Relaxed structures from a DFT study of phenol adsorbed on amorphous Al2O3 with 7.2 OH per nm²

They can include metastable forms and reference structures, such as a clean host or a free molecule. Learned potentials proposed many of the starting structures, and made any amorphous part.

A slab (Al36C6H20O62), relaxed in r2SCAN+rVV10 with the first 52 atoms held:
124
Lattice="10.3634 0 0 -0.0736 10.699 0 0 0 33" pbc="T T F"
H 0.559 4.656 5
H 9.607 0.713 5.199
H 5.632 10.403 5.731
O 0.467 5.129 5.829
O 9.748 10.666 5.761
H 9.216 6.821 6.071
O 5.081 10.394 6.52
H 5.85 3.325 6.611
H 1.074 0.032 6.696
O 8.667 6.339 6.703
O 9.895 2.857 6.856
O 7.309 9.059 6.923
O 7.394 1.112 7.008
O 5.21 2.731 7.013
O 2.407 3.369 7.13
Al 9.449 4.684 7.081
Al 1.776 5.05 7.104
O 2.843 6.349 7.106
Al 8.641 10.293 7.097
O 1.708 0.529 7.281
Al 1.059 2.227 7.485
Al 5.694 1.061 7.626
O 7.882 4.029 7.639
O 9.609 8.793 7.656
Al 5.698 9.097 7.78
Al 8.473 2.212 7.85
Al 8.071 7.673 7.858
O 3.776 9.044 8.201
Al 3.864 3.176 8.336
O 0.419 4.942 8.326
O 9.387 0.712 8.424
Al 3.141 7.388 8.432
O 4.031 1.361 8.509
O 6.329 7.542 8.528
Al 2.936 10.63 8.5
O 5.972 10.427 8.972
Al 6.879 4.149 9.114
O 0.801 2.328 9.245
O 5.134 4.168 9.174
Al 10.305 8.272 9.16
O 1.593 7.613 9.329
O 9.011 7.104 9.36
O 7.605 2.534 9.503
O 2.728 4.054 9.619
Al 0.226 0.58 9.739
O 4.096 6.629 9.674
Al 0.954 4.024 9.782
O 1.936 10.629 9.955
O 7.274 5.504 10.122
Al 5.875 6.843 10.183
O 9.971 9.604 10.252
Al 4.009 4.947 10.604
Al 8.885 5.937 10.698
Al 5.928 10.133 10.654
O 10.05 4.554 10.954
Al 8.041 1.814 11.077
Al 1.974 7.265 11.08
O 9.769 1.343 11.201
O 6.363 8.431 11.183
O 7.023 0.489 11.54
O 4.418 10.521 11.518
O 2.451 5.64 11.551
O 5.23 5.963 11.618
O 0.255 7.441 11.688
Al 2.56 10.38 11.727
O 4.507 3.571 11.779
Al 10.061 9.142 11.899
O 2.747 8.5 12.069
O 7.632 3.1 12.199
O 2.28 1.446 12.276
O 8.601 5.933 12.512
O 0.873 10.213 12.536
Al 0.406 1.2 12.69
Al 3.461 2.594 12.81
Al 6.004 3.308 12.79
Al 9.662 4.374 12.803
Al 7.024 8.506 12.86
O 8.777 8.645 12.973
Al 5.179 0.195 13.137
O 0.265 2.909 13.331
Al 2.243 5.348 13.289
Al 5.115 6.119 13.321
O 5.027 1.901 13.499
O 0.531 5.522 13.54
Al 9.944 7.053 13.468
H 1.226 3.25 13.65
O 2.563 3.724 13.776
O 6.468 7.137 13.801
O 6.496 9.974 13.786
O 3.532 10.145 13.823
O 9.397 0.885 13.907
O 6.043 4.7 13.917
O 3.473 6.529 13.864
Al 2.82 8.315 13.941
Al 7.627 5.63 14.091
O 0.971 8.05 14.218
O 8.659 4.152 14.361
H 3.137 10.599 14.592
Al 7.971 10.666 14.599
Al 9.162 2.496 14.776
O 8.832 6.755 14.946
H 0.818 8.348 15.122
O 7.594 1.598 15.29
H 8.524 7.603 15.329
O 3.162 8.503 15.666
O 2.223 1.084 15.767
O 8.377 9.443 15.769
H 1.409 1.656 15.883
H 6.873 1.845 15.883
O 10.297 2.421 16.117
H 3.182 7.695 16.179
H 2.652 3.63 16.403
C 3.288 1.582 16.457
H 8.903 9.701 16.527
H 4.074 10.325 16.633
C 3.418 2.943 16.738
H 0.028 3.193 16.676
C 4.286 0.685 16.839
C 4.555 3.402 17.389
C 5.413 1.159 17.498
H 4.657 4.461 17.596
H 6.177 0.455 17.811
C 5.562 2.519 17.77
H 6.439 2.881 18.293

A slab (Al36C6H20O62), relaxed in r2SCAN+rVV10 with the first 52 atoms held:
124
Lattice="10.3634 0 0 -0.0736 10.699 0 0 0 33" pbc="T T F"
H 0.559 4.656 5
H 9.607 0.713 5.199
H 5.632 10.403 5.731
O 0.467 5.129 5.829
O 9.748 10.666 5.761
H 9.216 6.821 6.071
O 5.081 10.394 6.52
H 5.85 3.325 6.611
H 1.074 0.032 6.696
O 8.667 6.339 6.703
O 9.895 2.857 6.856
O 7.309 9.059 6.923
O 7.394 1.112 7.008
O 5.21 2.731 7.013
O 2.407 3.369 7.13
Al 9.449 4.684 7.081
Al 1.776 5.05 7.104
O 2.843 6.349 7.106
Al 8.641 10.293 7.097
O 1.708 0.529 7.281
Al 1.059 2.227 7.485
Al 5.694 1.061 7.626
O 7.882 4.029 7.639
O 9.609 8.793 7.656
Al 5.698 9.097 7.78
Al 8.473 2.212 7.85
Al 8.071 7.673 7.858
O 3.776 9.044 8.201
Al 3.864 3.176 8.336
O 0.419 4.942 8.326
O 9.387 0.712 8.424
Al 3.141 7.388 8.432
O 4.031 1.361 8.509
O 6.329 7.542 8.528
Al 2.936 10.63 8.5
O 5.972 10.427 8.972
Al 6.879 4.149 9.114
O 0.801 2.328 9.245
O 5.134 4.168 9.174
Al 10.305 8.272 9.16
O 1.593 7.613 9.329
O 9.011 7.104 9.36
O 7.605 2.534 9.503
O 2.728 4.054 9.619
Al 0.226 0.58 9.739
O 4.096 6.629 9.674
Al 0.954 4.024 9.782
O 1.936 10.629 9.955
O 7.274 5.504 10.122
Al 5.875 6.843 10.183
O 9.971 9.604 10.252
Al 4.009 4.947 10.604
Al 5.897 10.126 10.645
Al 8.889 5.938 10.699
O 10.051 4.551 10.952
Al 8.021 1.816 11.087
Al 1.984 7.27 11.082
O 9.748 1.325 11.216
O 6.371 8.445 11.188
O 4.394 10.526 11.503
O 6.915 0.543 11.57
O 2.462 5.646 11.553
O 5.233 5.968 11.618
O 0.262 7.428 11.67
Al 2.553 10.388 11.701
O 4.506 3.573 11.78
Al 10.084 9.129 11.897
O 2.742 8.52 12.068
O 7.636 3.112 12.197
O 2.296 1.431 12.304
O 8.605 5.936 12.509
O 0.879 10.217 12.532
Al 0.408 1.198 12.713
Al 3.478 2.584 12.829
Al 6.007 3.324 12.789
Al 9.665 4.374 12.803
Al 7.05 8.506 12.868
O 8.802 8.628 12.965
Al 5.295 0.221 13.068
O 0.271 2.914 13.332
Al 2.252 5.351 13.291
Al 5.12 6.131 13.321
O 5.054 1.907 13.497
O 0.538 5.522 13.537
Al 9.952 7.051 13.467
H 1.232 3.253 13.648
O 2.574 3.727 13.773
O 6.476 7.144 13.802
O 6.579 9.983 13.785
O 9.422 0.897 13.95
O 6.043 4.712 13.916
O 3.48 6.542 13.864
Al 2.845 8.325 13.943
O 3.769 10.04 13.888
Al 7.629 5.64 14.09
O 0.976 8.055 14.19
O 8.652 4.16 14.351
Al 8.008 10.664 14.643
Al 9.138 2.514 14.796
H 3.669 10.293 14.821
O 8.84 6.753 14.945
H 0.809 8.431 15.063
O 7.585 1.593 15.298
H 8.547 7.599 15.342
O 3.083 8.507 15.693
O 8.432 9.436 15.797
H 6.846 1.844 15.868
O 1.986 1.048 16.007
H 1.227 1.694 16.081
O 10.194 2.533 16.192
H 3.002 7.72 16.23
H 2.546 3.62 16.396
C 3.115 1.555 16.547
H 8.969 9.68 16.553
C 3.317 2.93 16.714
H 10.295 3.367 16.654
H 3.859 10.292 16.835
C 4.12 0.659 16.926
C 4.514 3.396 17.233
H 4.662 4.464 17.35
C 5.312 1.141 17.453
C 5.525 2.511 17.606
H 6.075 0.435 17.764
H 6.447 2.879 18.04

A slab (Al36C6H20O62), relaxed in r2SCAN+rVV10 with the first 52 atoms held:
124
Lattice="10.3634 0 0 -0.0736 10.699 0 0 0 33" pbc="T T F"
H 0.559 4.656 5
H 9.607 0.713 5.199
H 5.632 10.403 5.731
O 0.467 5.129 5.829
O 9.748 10.666 5.761
H 9.216 6.821 6.071
O 5.081 10.394 6.52
H 5.85 3.325 6.611
H 1.074 0.032 6.696
O 8.667 6.339 6.703
O 9.895 2.857 6.856
O 7.309 9.059 6.923
O 7.394 1.112 7.008
O 5.21 2.731 7.013
O 2.407 3.369 7.13
Al 9.449 4.684 7.081
Al 1.776 5.05 7.104
O 2.843 6.349 7.106
Al 8.641 10.293 7.097
O 1.708 0.529 7.281
Al 1.059 2.227 7.485
Al 5.694 1.061 7.626
O 7.882 4.029 7.639
O 9.609 8.793 7.656
Al 5.698 9.097 7.78
Al 8.473 2.212 7.85
Al 8.071 7.673 7.858
O 3.776 9.044 8.201
Al 3.864 3.176 8.336
O 0.419 4.942 8.326
O 9.387 0.712 8.424
Al 3.141 7.388 8.432
O 4.031 1.361 8.509
O 6.329 7.542 8.528
Al 2.936 10.63 8.5
O 5.972 10.427 8.972
Al 6.879 4.149 9.114
O 0.801 2.328 9.245
O 5.134 4.168 9.174
Al 10.305 8.272 9.16
O 1.593 7.613 9.329
O 9.011 7.104 9.36
O 7.605 2.534 9.503
O 2.728 4.054 9.619
Al 0.226 0.58 9.739
O 4.096 6.629 9.674
Al 0.954 4.024 9.782
O 1.936 10.629 9.955
O 7.274 5.504 10.122
Al 5.875 6.843 10.183
O 9.971 9.604 10.252
Al 4.009 4.947 10.604
Al 5.894 10.122 10.644
Al 8.886 5.939 10.719
O 10.047 4.546 10.954
Al 8.029 1.816 11.084
Al 1.993 7.263 11.079
O 9.754 1.325 11.212
O 6.376 8.448 11.197
O 4.394 10.532 11.505
O 6.893 0.561 11.575
O 2.479 5.645 11.571
O 5.232 5.975 11.61
O 0.27 7.418 11.659
Al 2.558 10.393 11.684
O 4.521 3.558 11.755
Al 10.097 9.121 11.897
O 2.745 8.527 12.056
O 7.676 3.122 12.192
O 2.314 1.426 12.333
O 8.601 5.929 12.542
O 0.889 10.218 12.529
Al 0.408 1.198 12.71
Al 3.506 2.589 12.832
Al 6.032 3.329 12.758
Al 9.618 4.352 12.815
Al 7.069 8.487 12.877
Al 5.353 0.229 13.047
O 8.819 8.622 12.961
Al 2.266 5.346 13.312
Al 5.149 6.138 13.308
O 0.289 2.907 13.35
Al 9.963 7.015 13.439
O 5.085 1.91 13.49
O 0.544 5.484 13.531
H 1.222 3.251 13.652
O 2.64 3.735 13.815
O 6.487 7.149 13.836
O 6.627 9.983 13.785
O 9.419 0.902 13.926
O 6.041 4.703 13.87
O 3.509 6.552 13.881
Al 2.859 8.321 13.921
O 3.897 9.971 13.914
O 1.007 8.02 14.155
Al 7.607 5.623 14.268
O 8.658 4.129 14.383
Al 8.055 10.638 14.645
Al 9.178 2.494 14.868
H 3.909 10.024 14.886
O 8.923 6.791 14.961
H 0.913 8.207 15.098
H 8.644 7.668 15.309
O 7.637 1.536 15.372
O 2.985 8.571 15.701
O 8.485 9.412 15.806
H 4.62 4.683 15.985
H 7.047 1.736 16.105
H 3.255 7.827 16.238
O 10.131 2.498 16.312
H 0.532 3.074 16.348
O 7.07 5.541 16.264
H 9.104 9.665 16.493
C 5.222 4.08 16.65
H 7.921 5.78 16.661
C 6.543 4.418 16.902
H 3.681 2.647 17.017
C 4.704 2.932 17.233
C 7.343 3.659 17.743
H 8.389 3.908 17.884
C 5.489 2.149 18.076
C 6.803 2.522 18.338
H 5.078 1.253 18.524
H 7.429 1.916 18.981

A slab (Al36C6H20O62), relaxed in r2SCAN+rVV10 with the first 52 atoms held:
124
Lattice="10.3634 0 0 -0.0736 10.699 0 0 0 33" pbc="T T F"
H 0.559 4.656 5
H 9.607 0.713 5.199
H 5.632 10.403 5.731
O 0.467 5.129 5.829
O 9.748 10.666 5.761
H 9.216 6.821 6.071
O 5.081 10.394 6.52
H 5.85 3.325 6.611
H 1.074 0.032 6.696
O 8.667 6.339 6.703
O 9.895 2.857 6.856
O 7.309 9.059 6.923
O 7.394 1.112 7.008
O 5.21 2.731 7.013
O 2.407 3.369 7.13
Al 9.449 4.684 7.081
Al 1.776 5.05 7.104
O 2.843 6.349 7.106
Al 8.641 10.293 7.097
O 1.708 0.529 7.281
Al 1.059 2.227 7.485
Al 5.694 1.061 7.626
O 7.882 4.029 7.639
O 9.609 8.793 7.656
Al 5.698 9.097 7.78
Al 8.473 2.212 7.85
Al 8.071 7.673 7.858
O 3.776 9.044 8.201
Al 3.864 3.176 8.336
O 0.419 4.942 8.326
O 9.387 0.712 8.424
Al 3.141 7.388 8.432
O 4.031 1.361 8.509
O 6.329 7.542 8.528
Al 2.936 10.63 8.5
O 5.972 10.427 8.972
Al 6.879 4.149 9.114
O 0.801 2.328 9.245
O 5.134 4.168 9.174
Al 10.305 8.272 9.16
O 1.593 7.613 9.329
O 9.011 7.104 9.36
O 7.605 2.534 9.503
O 2.728 4.054 9.619
Al 0.226 0.58 9.739
O 4.096 6.629 9.674
Al 0.954 4.024 9.782
O 1.936 10.629 9.955
O 7.274 5.504 10.122
Al 5.875 6.843 10.183
O 9.971 9.604 10.252
Al 4.009 4.947 10.604
Al 5.896 10.126 10.646
Al 8.89 5.938 10.699
O 10.05 4.551 10.951
Al 8.022 1.815 11.087
Al 1.984 7.269 11.082
O 9.748 1.324 11.216
O 6.37 8.445 11.188
O 4.393 10.525 11.506
O 6.914 0.543 11.57
O 2.462 5.645 11.553
O 5.234 5.967 11.617
O 0.262 7.427 11.669
Al 2.552 10.387 11.699
O 4.506 3.572 11.781
Al 10.084 9.127 11.897
O 2.741 8.52 12.069
O 7.637 3.111 12.197
O 2.298 1.427 12.307
O 8.604 5.934 12.509
O 0.879 10.215 12.531
Al 0.409 1.196 12.715
Al 3.479 2.582 12.831
Al 6.008 3.322 12.79
Al 9.664 4.372 12.802
Al 7.051 8.505 12.868
O 8.803 8.626 12.965
Al 5.298 0.218 13.07
O 0.272 2.913 13.331
Al 2.252 5.348 13.291
Al 5.121 6.129 13.321
O 5.056 1.905 13.498
O 0.537 5.519 13.535
Al 9.952 7.049 13.466
H 1.231 3.252 13.648
O 2.574 3.725 13.775
O 6.477 7.143 13.802
O 6.584 9.983 13.786
O 6.044 4.71 13.917
O 3.481 6.539 13.862
Al 2.845 8.32 13.944
O 3.784 10.024 13.899
O 9.425 0.896 13.953
Al 7.63 5.638 14.09
O 0.976 8.052 14.188
O 8.652 4.159 14.351
Al 8.011 10.663 14.647
Al 9.14 2.513 14.798
H 3.704 10.267 14.837
O 8.841 6.751 14.945
H 0.817 8.413 15.068
O 7.59 1.591 15.302
H 8.549 7.598 15.342
O 3.074 8.486 15.697
O 8.433 9.432 15.8
H 6.853 1.839 15.879
O 1.971 1.033 16.009
H 1.224 1.694 16.084
O 10.197 2.542 16.193
H 3.009 7.687 16.22
H 2.594 3.594 16.388
C 3.111 1.515 16.546
H 10.304 3.382 16.642
H 8.978 9.673 16.55
C 3.347 2.885 16.709
H 3.807 10.234 16.836
C 4.095 0.596 16.926
C 4.555 3.323 17.23
H 4.729 4.387 17.345
C 5.299 1.049 17.451
C 5.544 2.413 17.604
H 6.047 0.325 17.759
H 6.473 2.761 18.041
